Relaxed point defects in MnPt4Cu3 (I4/mmm)

Each is one defect in a periodic cell, named by the atoms that it adds and removes. Nearby atoms may have rearranged, and its site needn't be the most stable one. Unless it was free, the lattice is the bulk crystal's, which may come from another functional.

One Pt vacancy (Cu24Mn8Pt31), relaxed in r2SCAN:
63
Lattice="1.9602 5.8647 -7.1784 5.8805 1.9568 7.18 7.8406 -7.8216 -0.0016" pbc="T T T"
Cu 3.913 3.913 -7.14
Mn 1.995 5.86 -7.116
Pt 7.85 -1.961 -5.357
Pt 5.874 -0.009 -5.371
Pt 9.813 -0.005 -5.366
Pt 3.915 1.96 -5.365
Pt 7.838 1.953 -5.374
Pt 1.969 3.906 -5.361
Pt 5.866 3.911 -5.374
Cu 3.926 3.971 -3.663
Cu 9.865 -1.955 -3.648
Cu 7.832 -0.002 -3.602
Cu 5.866 1.952 -3.583
Pt 9.812 -3.9 -1.853
Pt 7.851 -5.87 -1.79
Pt 7.847 -1.954 -1.832
Pt 11.767 -1.952 -1.845
Pt 3.91 -1.948 -1.786
Pt 5.865 0 -1.807
Pt 9.812 -0.007 -1.846
Pt 3.909 1.957 -1.804
Pt 7.836 1.956 -1.821
Pt 5.87 3.919 -1.837
Pt 1.958 0 -1.75
Cu 9.802 -5.865 0.038
Mn 7.856 -3.901 -0.006
Mn 11.754 -3.907 -0.012
Cu 9.804 -1.957 -0.014
Cu 5.883 -1.948 -0.001
Mn 7.842 -0.005 -0.015
Mn 11.766 0.001 -0.012
Cu 13.725 1.942 0.001
Cu 5.875 1.953 -0.009
Cu 9.801 1.951 -0.015
Mn 7.842 3.91 -0.014
Mn 11.753 3.896 -0.006
Cu 5.883 5.873 -0.005
Mn 3.878 0.008 0.06
Pt 9.805 -3.92 1.82
Pt 7.845 -1.95 1.811
Pt 11.76 -1.954 1.799
Pt 5.87 0.002 1.816
Pt 9.799 0 1.803
Pt 7.842 1.949 1.798
Pt 3.914 1.954 1.816
Pt 5.883 3.908 1.801
Cu 9.81 -5.931 3.516
Cu 3.873 0 3.54
Cu 7.844 -3.908 3.591
Cu 11.771 -3.904 3.6
Cu 13.715 -1.965 3.579
Cu 5.874 -1.946 3.575
Cu 9.809 -1.944 3.582
Cu 7.841 0.017 3.604
Cu 11.748 -0.002 3.601
Cu 5.895 1.957 3.585
Cu 9.786 1.953 3.587
Cu 7.84 3.891 3.605
Pt 11.768 -5.871 5.348
Pt 9.807 -3.916 5.35
Pt 7.839 -1.954 5.352
Pt 11.764 -1.952 5.374
Pt 5.881 0.01 5.374

One Mn vacancy (Cu24Mn7Pt32, net moment 4.7 μB), relaxed in r2SCAN:
63
Lattice="1.9602 5.8647 -7.1784 5.8805 1.9568 7.18 7.8406 -7.8216 -0.0016" pbc="T T T"
Cu 7.87 -0.026 -7.163
Pt 7.879 -1.964 -5.386
Pt 5.88 -0.001 -5.357
Pt 9.806 -0.04 -5.382
Pt 3.913 1.962 -5.372
Pt 7.838 1.954 -5.352
Pt 1.96 3.941 -5.401
Pt 5.87 3.914 -5.375
Pt 3.885 5.863 -5.404
Cu 5.912 -1.965 -3.59
Cu 9.81 -1.964 -3.576
Cu 7.856 -0.017 -3.6
Cu 9.811 1.924 -3.589
Cu 1.945 1.977 -3.588
Cu 5.869 1.964 -3.579
Cu 3.904 3.928 -3.602
Cu 5.856 5.881 -3.588
Pt 9.796 -3.911 -1.793
Pt 7.846 -1.961 -1.799
Pt 11.765 -1.948 -1.789
Pt 5.879 -0.001 -1.823
Pt 9.809 -0.002 -1.8
Pt 3.909 1.962 -1.812
Pt 7.843 1.958 -1.822
Pt 5.877 3.923 -1.815
Cu 9.768 -5.894 -0.001
Mn 3.92 -3.911 -0.001
Mn 7.835 -3.931 0.015
Cu 5.879 -1.958 0
Cu 9.8 -1.955 0.017
Mn 3.9 -0.004 -0.016
Mn 7.841 0 0
Mn 11.781 0.004 0.016
Cu 5.882 1.955 -0.017
Cu 9.802 1.958 0
Mn 3.92 3.911 0.001
Mn 7.846 3.931 -0.015
Cu 5.913 5.894 0.001
Pt 9.804 -3.923 1.815
Pt 7.838 -1.958 1.822
Pt 11.772 -1.962 1.812
Pt 5.872 0.002 1.8
Pt 9.803 0.001 1.823
Pt 3.916 1.948 1.789
Pt 7.836 1.961 1.799
Pt 5.885 3.911 1.793
Cu 9.825 -5.881 3.588
Cu 11.777 -3.928 3.602
Cu 9.812 -1.964 3.579
Cu 13.736 -1.977 3.588
Cu 5.871 -1.924 3.589
Cu 7.826 0.017 3.6
Cu 5.871 1.964 3.576
Cu 9.77 1.965 3.59
Pt 11.796 -5.863 5.404
Pt 9.812 -3.914 5.375
Pt 13.721 -3.941 5.401
Pt 7.844 -1.954 5.352
Pt 11.769 -1.962 5.372
Pt 5.875 0.04 5.382
Pt 9.801 0.001 5.357
Pt 7.803 1.964 5.386
Cu 7.811 0.026 7.163
